Relaxed crystal structures

GaOCl (Pbca), relaxed in HSE06:
{"group": "Pbca", "cell": {"a": 5.72, "b": 5.13, "c": 18.3}, "sites": [["Ga", "8c", 0.0852, 0.1712, 0.2966], ["O", "8c", 0.1306, 0.827, 0.2678], ["Cl", "8c", 0.9982, 0.2543, 0.406]]}

GaSCl (Pbca), relaxed in HSE06:
{"group": "Pbca", "cell": {"a": 6.472, "b": 6.067, "c": 17.421}, "sites": [["Ga", "8c", 0.0822, 0.16, 0.3059], ["S", "8c", 0.0777, 0.7774, 0.3051], ["Cl", "8c", 0.9478, 0.2713, 0.4106]]}

InSCl (Pbca), relaxed in HSE06:
{"group": "Pbca", "cell": {"a": 6.921, "b": 6.49, "c": 16.71}, "sites": [["In", "8c", 0.0801, 0.1181, 0.3132], ["S", "8c", 0.0755, 0.7334, 0.3145], ["Cl", "8c", 0.9259, 0.2543, 0.4245]]}

InSI (Pbca), relaxed in HSE06:
{"group": "Pbca", "cell": {"a": 7.045, "b": 6.512, "c": 20.606}, "sites": [["In", "8c", 0.0818, 0.1547, 0.3053], ["S", "8c", 0.0783, 0.7701, 0.2964], ["I", "8c", 0.9604, 0.2792, 0.4204]]}

AlTeI (Pbca), relaxed in HSE06:
{"group": "Pbca", "cell": {"a": 7.317, "b": 6.905, "c": 19.713}, "sites": [["Al", "8c", 0.0855, 0.1681, 0.3051], ["Te", "8c", 0.0682, 0.7817, 0.3095], ["I", "8c", 0.95, 0.2789, 0.4145]]}

MoTeSe (Pbca), relaxed in HSE06:
{"group": "Pbca", "cell": {"a": 6.78, "b": 5.869, "c": 15.384}, "sites": [["Mo", "8c", 0.1254, 0.0637, 0.2489], ["Se", "8c", 0.127, 0.3965, 0.3526], ["Te", "8c", 0.1211, 0.3982, 0.1287]]}

InSBr (Pbca), relaxed in HSE06:
{"group": "Pbca", "cell": {"a": 6.955, "b": 6.493, "c": 19.007}, "sites": [["In", "8c", 0.0797, 0.1546, 0.3079], ["S", "8c", 0.0763, 0.7692, 0.3038], ["Br", "8c", 0.9401, 0.2844, 0.4178]]}

InSBr (P21/c), relaxed in HSE06:
{"group": "P2_1/c", "cell": {"a": 7.81, "b": 7.426, "c": 7.04, "beta": 113.33}, "sites": [["In", "4e", 0.0296, 0.1339, 0.216], ["S", "4e", 0.1884, 0.1205, 0.9632], ["Br", "4e", 0.2389, 0.6162, 0.0074]]}

InSBr (Pmmn), relaxed in HSE06:
{"group": "Pmmn", "origin": 2, "cell": {"a": 3.799, "b": 5.305, "c": 9.109}, "sites": [["In", "2b", 0.25, 0.75, 0.1147], ["S", "2a", 0.25, 0.25, 0.0772], ["Br", "2a", 0.25, 0.25, 0.6742]]}
